Relaxed structures: amorphous Sb33Ge11Te31S25

A learned potential made each cell by melting and quenching, and DFT then relaxed it at 0 K.

A cell of the glass, with its volume free (Ge11S24Sb32Te30), relaxed in r2SCAN+rVV10:
97
Lattice="14.3515 0 0 0 14.3515 0 0 0 14.3515" pbc="T T T"
Sb 12.759 0.055 0.418
S 13.809 4.897 0.436
Sb 3.843 6.851 0.574
Ge 0.503 6.955 0.656
Sb 6.153 1.522 0.815
Ge 1.097 3.277 0.933
S 5.094 9.734 1.177
Te 1.287 10.651 1.335
Te 10.803 12.532 1.409
Sb 8.284 6.92 1.557
Sb 4.068 12.05 1.636
S 2.237 0.131 1.699
Ge 0.379 13.111 1.849
Te 6.726 13.381 1.947
S 12.893 1.644 2.296
Te 11.073 4.897 2.413
S 11.241 8.927 2.479
S 7.32 4.959 2.643
Ge 6.59 8.812 2.585
S 0.002 7.263 2.929
S 8.018 10.541 2.941
Te 9.102 1.947 3.184
S 3.409 4.768 3.365
Ge 11.477 0.569 3.799
Sb 14.114 10.264 3.826
Sb 12.037 7.047 3.927
Ge 9.765 9.588 4.047
S 3.658 11.969 4.001
S 14.185 12.839 4.008
Sb 1.197 3.911 4.124
Ge 9.106 4.534 4.228
Sb 2.776 7.959 4.21
Sb 5.399 5.105 4.878
S 9.164 7.673 5.025
Te 5.524 8.433 5.043
Sb 6.042 11.632 5.032
Sb 8.1 0.109 5.075
Te 5.714 1.727 5.083
S 1.693 1.908 5.532
S 1.557 9.72 5.451
Sb 10.599 11.638 5.541
Te 11.892 2.365 5.951
Sb 3.608 14.25 6.179
Te 0.176 5.342 6.431
Te 12.33 9.622 6.553
S 4.004 4.92 6.93
Sb 2.48 6.875 6.909
Sb 13.619 0.159 6.99
Te 8.316 11.228 7.098
Sb 9.546 1.298 7.394
S 8.318 3.472 7.363
Te 4.65 11.715 7.54
Sb 9.538 8.396 7.699
Ge 1.951 2.936 7.764
Sb 5.917 2.548 8.145
Te 1.17 12.171 8.128
Te 11.242 6.042 8.192
S 11.758 13.288 8.184
Te 6.986 6.92 8.258
S 7.002 0.349 8.409
S 3.56 1.064 8.394
Sb 12.98 11.251 9.004
Te 14.271 1.552 9.321
Sb 3.372 9.317 9.294
Sb 8.888 4.833 9.619
Te 2.974 5.173 9.916
Ge 9.399 12.33 9.89
Sb 5.329 13.243 9.934
Te 0.589 8.469 10.025
Te 10.732 2.532 10.374
Te 10.212 9.695 10.446
Ge 1.394 13.705 10.382
Sb 5.074 7.263 10.604
S 7.223 11.764 10.77
Sb 12.135 7.088 10.865
Te 6.515 3.449 10.984
S 13.425 4.879 11.082
Sb 8.338 1.216 11.162
Te 3.619 11.195 11.385
Te 13.678 12.408 11.819
S 10.402 13.447 11.835
Sb 7.888 8.345 11.904
Sb 1.552 6.103 12.131
Te 9.931 5.974 12.502
Sb 0.756 10.03 12.472
Te 4.824 0.685 12.779
Sb 12.032 3.842 12.815
S 3.317 7.937 12.763
Te 0.625 1.914 12.931
Sb 6.982 11.805 13.445
Sb 2.223 14.051 13.545
Te 12.974 8.423 13.664
Ge 9.272 13.242 13.745
Te 3.225 4.302 13.837
Te 6.529 6.32 13.778
S 8.459 9.858 13.799
Te 8.817 1.613 13.98

A cell of the glass, with its volume free (Ge11S26Sb34Te32), relaxed in r2SCAN+rVV10:
103
Lattice="14.722 0 0 0 14.722 0 0 0 14.722" pbc="T T T"
Sb 12.052 3.92 0.119
S 7.845 4.761 0.328
Te 14.299 5.715 0.329
S 2.111 13.067 0.298
Sb 5.349 4.334 0.442
Sb 1.581 8.389 0.427
Sb 10.092 9.883 1.103
S 14.21 0.998 1.217
S 11.648 7.933 1.303
Te 3.891 9.838 1.344
Te 8.591 12.834 1.251
S 2.234 3.468 1.547
Ge 8.027 6.744 1.454
Te 0.052 10.11 2.196
Sb 12.641 13.239 2.164
Te 5.855 2.239 2.414
Te 10.888 0.695 2.507
Ge 10.272 6.755 2.612
S 2.402 6.722 2.654
Te 11.062 4.314 2.79
Te 5.783 6.768 2.791
Sb 0.656 4.866 2.883
Ge 3.415 2.493 3.181
Ge 0.414 0.806 3.3
S 2.635 0.412 3.387
Ge 2.375 10.009 3.482
S 11.427 11.558 3.525
Sb 5.147 12.197 3.717
S 14.193 13.648 4.047
Sb 8.518 14.583 3.969
S 14.67 2.576 4.462
Sb 14.018 8.023 4.58
S 2.863 11.883 4.606
Sb 6.259 4.735 4.788
Sb 2.203 7.735 4.915
Te 10.359 7.93 4.941
Te 6.467 10.024 4.978
Te 3.438 4.091 5.272
Sb 9.82 12.247 5.294
Sb 11.83 1.367 5.738
Te 5.75 14.169 5.68
S 13.973 10.149 5.854
Te 8.994 2.099 5.962
Sb 11.147 5.593 6.314
S 6.749 6.478 6.508
Te 13.919 6.066 6.701
Ge 4.899 7.878 6.722
S 0.595 0.066 6.894
Te 11.492 13.629 7.092
Sb 2.893 1.325 7.346
Sb 5.69 11.625 7.428
S 12.696 2.631 7.732
S 2.11 9.398 7.704
Sb 1.555 12.627 7.708
S 11.092 10.151 7.891
Sb 14.347 9.212 8.091
Sb 8.768 9.426 8.134
Te 5.754 2.721 8.188
S 8.018 11.869 8.163
Sb 8.333 4.892 8.437
Te 3.371 5.905 8.382
Sb 7.902 0.904 8.47
S 10.306 6.464 8.476
Sb 1.214 3.221 8.897
Sb 13.996 1.014 9.048
Te 5.581 9.099 9.184
Te 14.285 11.745 9.458
Te 2.921 14.276 9.673
Sb 2.921 8.297 9.787
Te 9.686 2.722 9.9
Ge 5.224 12.794 9.996
Sb 11.158 10.459 10.425
S 9.027 9.218 10.562
Sb 4.813 4.427 10.712
Sb 12.265 4.854 10.741
Te 7.241 6.154 10.745
S 12.572 8.493 10.789
S 2.493 2.766 10.946
S 6.378 14.656 10.873
Te 10.357 14.035 11.01
Te 0.081 6.114 11.175
Te 13.316 2.412 11.835
Te 4.009 11.422 11.95
Ge 8.035 13.91 12.252
Te 14.511 13.886 12.29
Sb 8.626 3.934 12.421
S 7.786 11.713 12.449
Sb 1.479 4.296 12.813
Te 3.594 6.256 12.808
Te 0.775 9.898 12.785
Te 5.552 2.458 13.022
Sb 10.819 5.856 13.054
Ge 12.993 8.599 13.082
Ge 3.599 13.777 13.148
Sb 11.688 0.412 13.241
Te 11.549 10.942 13.657
S 9.808 2.029 13.892
Te 8.081 8.478 14.247
Sb 1.301 0.586 14.258
Ge 14.677 11.993 14.357
Sb 7.631 0.596 14.53
Sb 6.438 11.531 14.52
S 5.374 13.798 14.713

A cell of the glass, with its volume free (Ge11S24Sb32Te30), relaxed in r2SCAN+rVV10:
97
Lattice="14.4096 0 0 0 14.4096 0 0 0 14.4096" pbc="T T T"
Te 7.35 12.82 0.166
Sb 2.638 2.203 0.448
Sb 5.809 6.507 0.619
Te 1.044 14.235 0.58
S 3.826 5.018 0.928
Te 10.122 7.312 1.088
Sb 11.506 13.76 1.08
Sb 5.153 14.373 1.181
Sb 12.477 8.776 1.376
Sb 10.207 3.267 1.629
S 4.581 8.39 1.615
Sb 2.02 6.453 1.82
Te 0.616 3.924 1.866
Te 6.56 2.318 2.016
Te 12.393 1.648 2.381
S 2 10.682 2.607
Sb 2.528 13.133 2.829
Te 9.243 13.675 2.852
Te 6.923 5.942 3.26
S 13.476 7.503 3.305
Te 8.282 9.571 3.404
Ge 4.58 3.661 3.461
S 3.291 1.528 3.569
Ge 5.026 7.716 3.777
Sb 14.275 10.759 3.836
Sb 12.674 5.193 3.906
Ge 1.124 2.056 4.082
Ge 9.401 11.685 4.529
Te 0.128 13.541 4.468
Te 2.797 6.577 4.561
Te 6.118 13.616 4.577
Sb 7.618 1.623 4.767
Sb 5.885 10.102 4.757
Ge 10.597 8.266 5.241
S 11.444 11.079 5.21
Te 10.149 5.448 5.29
Sb 11.104 0.363 5.928
S 12.688 2.223 5.872
Te 5.666 3.176 6.121
Sb 0.78 9.527 6.367
Te 1.749 3.197 6.485
Sb 14.089 5.578 6.492
S 8.583 12.279 6.543
Sb 4.3 14.285 6.688
S 3.51 11.895 6.764
Ge 6.917 9.05 6.997
Ge 7.563 4.973 7.19
Te 12.804 8.22 7.18
S 9.183 8.685 7.195
Te 5.548 6.835 7.281
Sb 0.148 1.096 7.519
Te 9.138 1.629 7.53
Sb 11.702 4.158 7.605
Sb 10.49 11.108 7.68
S 0.142 11.433 7.844
S 11.948 13.568 8.009
S 6.103 14.011 8.291
Ge 2.157 12.239 8.528
S 2.258 5.526 9.05
S 2.082 14.386 9.063
Te 6.19 10.274 9.164
S 7.159 4.46 9.43
Sb 2.773 7.914 9.405
Sb 5.698 1.691 9.6
Te 13.541 2.629 9.715
Te 10.924 6.07 9.802
Sb 10.663 0.305 9.862
Sb 14.327 5.505 9.998
S 2.843 11.132 10.343
Te 9.033 12.335 10.278
Sb 9.325 3.763 10.433
S 11.917 9.789 10.543
Sb 6.755 7.875 10.561
Ge 14.005 10.857 10.583
S 0.549 8.367 10.655
S 7.689 1.267 10.91
Ge 11.056 11.452 11.745
Te 4.392 14.396 11.657
Te 4.224 7.519 11.769
Te 12.64 13.499 11.837
Sb 2.213 2.773 12.031
Te 4.888 3.841 12.216
Sb 5.908 11.87 12.307
Sb 1.886 12.567 12.387
S 11.695 2.335 12.736
Te 0.625 4.973 12.74
Te 8.517 4.789 12.972
Ge 10.043 8.472 12.966
Sb 1.116 8.644 13.128
Te 7.348 9.106 13.061
Sb 6.263 1.515 13.181
S 0.066 10.886 13.185
Sb 11.3 4.631 13.717
S 13.357 7.638 13.763
S 10.562 10.68 13.767
Sb 9.834 1.252 13.954
Te 3.746 11.237 14.03

A cell of the glass, with its volume free (Ge11S26Sb34Te32), relaxed in r2SCAN+rVV10:
103
Lattice="14.7382 0 0 0 14.7382 0 0 0 14.7382" pbc="T T T"
Te 8.324 2.374 0.157
Te 2.516 4.256 0.184
S 3.255 10.71 0.157
Sb 7.953 7.589 0.381
Sb 9.576 12.203 0.617
S 6.482 9.668 0.757
Te 0.581 7.622 0.919
S 9.922 5.552 1.004
Sb 12.245 6.742 1.156
Sb 11.043 9.431 1.301
Te 2.512 13.97 1.526
Te 6.03 5.841 1.58
Sb 5.216 1.601 2.027
S 14.288 3.958 2.05
S 11.255 2.314 2.431
S 9.007 8.567 2.395
Sb 3.742 9.91 2.459
Sb 1.432 5.482 2.658
Te 13.467 13.8 2.895
Te 9.05 13.686 3.046
S 1.34 10.36 3.072
Sb 0.902 0.903 3.228
S 3.426 2.605 3.375
Ge 12.693 3.623 3.573
Sb 9.356 4.05 3.675
Te 12.104 10.416 3.726
S 6.812 2.476 3.792
Sb 3.176 12.399 3.831
Sb 11.546 0.583 4.329
Sb 5.397 4.482 4.332
S 11.465 5.35 4.266
S 5.239 13.946 4.315
Te 14.248 7.394 4.627
Te 7.767 6.339 4.716
Ge 10.086 11.869 4.659
S 3.755 7.012 5.123
S 13.289 2.377 5.299
Sb 1.394 9.354 5.453
Sb 5.496 8.657 5.619
Sb 4.166 0.859 5.826
Sb 10.851 8.369 5.766
Te 1.479 14.616 5.838
Te 8.647 10.217 6.007
S 11.374 13.036 6.081
Te 9.173 2.574 6.295
S 4.136 10.759 6.325
Sb 14.034 11.195 6.404
Te 1.33 4.092 6.542
Sb 6.074 12.369 6.683
S 5.324 3.904 6.841
Sb 14.331 6.197 7.241
S 12.48 9.448 7.297
Sb 7.618 5.245 7.473
Sb 3.528 5.694 7.463
Sb 11.519 3.204 7.765
S 4.999 14.257 7.831
S 12.452 0.978 8.249
Te 10.151 6.82 8.304
Te 5.989 7.636 8.335
Te 1.457 7.994 8.389
Sb 11.186 13.608 8.577
Te 8.487 14.413 8.779
S 6.218 11.203 8.922
S 2.395 1.555 9.037
Sb 0.448 10.951 9.115
S 9.879 10.872 9.257
Sb 2.59 13.916 9.524
Ge 8.364 8.163 9.915
Ge 8.025 12.065 9.852
Ge 7.704 4.04 10.115
Sb 13.13 9.255 10.268
Te 10.28 3.164 10.442
Te 3.896 4.734 10.499
Te 14.578 13.538 10.574
Te 14.509 3.823 10.782
Ge 2.198 2.74 10.975
Te 6.213 2.094 11.231
Ge 11.162 10.894 11.154
Sb 3.346 7.591 11.381
Te 7.596 6.177 11.683
S 0.951 6.928 11.777
Te 2.218 10.462 11.81
Te 10.974 13.406 11.851
Sb 12.892 1.845 12.016
S 5.605 10.351 11.977
Te 3.81 14.057 12.057
Ge 7.58 11.43 12.243
Sb 8.505 0.962 12.399
Sb 14.611 9.222 12.773
Te 9.496 9.705 12.893
Te 11.951 7.004 13.071
Ge 2.852 1.647 13.207
Sb 1.032 12.988 13.225
Sb 10.209 4.578 13.427
Sb 0.24 5.448 13.687
S 4.242 7.401 13.672
Te 0.274 1.026 13.928
S 12.166 3.105 13.999
Ge 4.908 9.527 13.961
Te 7.299 13.421 13.998
Te 13.494 11.585 14.475
Ge 11.795 13.722 14.475
Sb 5.687 3.632 14.558

A cell of the glass, with its volume free (Ge11S24Sb32Te30), relaxed in r2SCAN+rVV10:
97
Lattice="14.4855 0 0 0 14.4855 0 0 0 14.4855" pbc="T T T"
S 1.007 0.859 0.064
Te 3.71 8.805 0.154
Te 13.264 4.045 0.439
Sb 13.504 12.902 0.382
Sb 5.341 2.443 0.451
S 14.22 9.186 0.806
S 4.396 14.183 0.879
S 9.499 4.326 1.066
Sb 12.213 1.47 1.217
Sb 12.13 10.471 1.303
Sb 6.859 13.211 1.569
Ge 9.61 2.099 1.673
Sb 3.291 11.111 1.827
Te 9.83 12.787 1.875
Sb 5.379 6.344 2.001
Sb 13.961 7.027 1.959
S 7.67 7.342 2.131
Te 2.808 4.225 2.224
Te 11.112 7.338 2.265
Sb 1.949 0.893 2.386
Te 6.063 10.597 2.535
Sb 2.359 8.508 2.62
Te 0.544 12.84 2.739
S 6.319 4.302 3.156
Sb 8.558 5.398 3.288
S 14.425 1.806 3.54
Ge 0.155 4.107 3.697
S 8.718 1.865 3.757
Te 11.822 4.012 4.104
Te 12.583 10.836 4.161
S 14.255 7.532 4.376
Te 4.41 7.649 4.417
Sb 9.9 12.322 4.674
Te 4.175 1.348 4.933
Sb 11.882 8.139 4.87
Sb 3.642 4.175 4.987
S 11.836 0.105 5.102
Ge 10.584 1.984 5.058
Te 8.735 9.611 5.058
Te 3.081 12.075 5.206
Te 7.116 13.578 5.194
Sb 5.812 11.096 5.359
S 1.289 4.061 5.974
Sb 1.076 1.523 6.439
Te 7.459 6.402 6.417
Sb 2.787 9.754 6.972
Sb 14.381 9.703 7.291
S 14.38 13.285 7.401
Te 9.737 2.46 7.468
Ge 11.9 4.189 7.471
Sb 4.467 14.426 7.472
Te 13.998 6.878 7.63
Sb 12.252 0.057 7.688
Ge 8.982 9.795 7.697
S 13.518 2.236 7.899
Sb 6.581 3.994 7.856
Sb 9.602 7.189 8.066
Te 11.179 11.267 8.081
Sb 8.376 13.558 8.361
Ge 4.939 7.35 8.521
S 4.467 5.028 8.567
Te 6.97 11.051 8.79
Te 2.615 1.521 8.853
S 2.645 7.71 9.135
Te 3.361 11.492 9.147
Te 6.375 0.772 9.406
S 11.61 4.739 9.741
Sb 12.371 7.078 9.924
S 7.87 4.191 10.008
Sb 0.507 12.906 9.964
Sb 14.22 10.084 10.138
Ge 8.296 6.375 10.286
Sb 1.229 5.276 10.389
Ge 11.059 12.453 10.522
S 12.743 13.912 10.615
S 9.34 13.83 10.673
Sb 2.455 9.392 10.936
Te 6.107 7.573 11.076
Te 0.114 2.645 11.357
S 14.107 6.655 11.638
Ge 5.149 4.851 11.706
Sb 8.854 9.433 11.858
Te 4.157 2.115 12.347
Ge 12.052 3.256 12.528
Te 9.735 6.748 12.477
Te 11.303 10.799 12.528
S 4.881 11.879 12.549
Te 2.818 6.031 12.614
Te 0.921 11.75 13.083
Sb 3.281 13.696 13.184
Sb 7.197 12.18 13.304
S 11.477 1.161 13.379
Ge 8.448 4.057 13.408
Sb 1.481 3.193 13.769
S 6.242 4.784 13.946
S 7.635 9.829 13.927
Te 7.92 1.261 14.222

A cell of the glass, with its volume free (Ge11S26Sb34Te32), relaxed in r2SCAN+rVV10:
103
Lattice="14.7675 0 0 0 14.7675 0 0 0 14.7675" pbc="T T T"
Sb 2.582 8.727 0.13
Sb 6.079 9.819 0.267
Te 8.526 1.863 0.354
S 4.743 7.679 0.677
S 3.255 11.043 0.75
Sb 1.47 13.729 0.831
Sb 11.527 1.463 0.972
Ge 4.016 0.047 1.056
Te 14.677 1.434 1.132
Te 9.606 6.822 1.058
Te 4.786 2.587 1.287
S 11.263 10.084 1.617
Te 11.249 13.559 1.771
Sb 8.419 13.991 1.863
Sb 2.263 3.823 2.083
S 1.827 7.945 2.404
Te 6.727 5.454 2.594
Sb 13.571 9.831 2.601
S 5.214 13.607 2.592
Ge 0.211 6.153 2.705
S 10.777 4.534 2.75
S 13.017 7.412 2.846
Sb 6.432 9.558 3.112
Sb 4.012 11.342 3.313
Sb 3.64 6.188 3.493
Te 1.145 13.01 3.521
Sb 8.818 3.246 3.558
Ge 10.416 10.278 3.672
Te 8.181 11.69 3.865
Sb 0.151 1.044 4.088
S 2.19 2.478 4.235
Te 10.101 0.849 4.833
S 6.21 1.167 4.761
Sb 11.387 5.909 4.917
Te 12.491 11.144 4.92
Te 9.52 8.188 5.004
Sb 4.031 14.721 4.958
Te 13.4 3.497 5.086
Te 1.209 6.32 5.261
Sb 6.87 6.265 5.259
Ge 0.718 9.012 5.272
S 2.978 9.608 5.384
S 4.782 12.443 5.873
Te 9.081 4.511 6.162
Te 4.614 4.645 6.181
Ge 5.605 2.278 6.608
Sb 2.524 11.586 6.785
Sb 12.995 14.27 6.927
Sb 11.56 2.018 6.957
Te 0.818 0.65 7.138
Te 10.196 11.939 7.224
S 3.969 0.98 7.325
Sb 0.39 3.551 7.401
S 5.187 8.036 7.36
Sb 8.075 14.733 7.444
S 0.268 9.65 7.541
Sb 6.815 9.827 7.562
Sb 11.216 9.192 7.714
Te 12.695 6.412 7.852
S 7.229 2.28 8.101
S 2.348 6.854 8.785
Ge 8.797 8.554 8.818
S 3.394 10.626 8.907
Ge 1.835 8.959 9.025
S 13.564 2.859 9.161
Te 8.116 6.086 9.238
Sb 4.921 6.41 9.206
Te 10.081 0.688 9.277
Te 0.659 12.755 9.827
Sb 13.01 14.203 9.789
Te 7.068 13.406 9.879
Sb 12.194 4.808 10.109
Te 2.82 3.32 10.162
Sb 10.811 12.394 10.185
Sb 6.212 10.48 10.339
Te 12.043 9.783 10.54
Sb 4.631 14.669 10.531
S 8.593 9.796 10.744
Ge 14.43 10.776 11.13
S 14.103 5.961 11.175
S 1.113 9.087 11.177
S 9.1 3.177 11.391
Te 4.936 8.065 11.522
Sb 0.765 2.07 11.565
Ge 7.618 7.209 11.99
S 10.425 6.441 12.144
Sb 8.954 0.962 12.327
Te 3.791 12.618 12.353
S 5.835 1.041 12.46
Ge -0.001 4.464 12.722
Sb 4.018 3.424 12.94
Te 11.938 0.593 12.968
Sb 11.376 12.57 13.247
S 6.941 5.335 13.282
S 2.397 1.622 13.388
Sb 9.234 4.573 13.49
Te 13.933 11.41 13.634
Te 2.164 5.491 13.818
Ge 5.346 14.05 13.853
Sb 11.874 7.087 14.053
Te 8.64 8.922 14.197
Te 7.622 12.703 14.196
Te 12.925 4.498 14.625
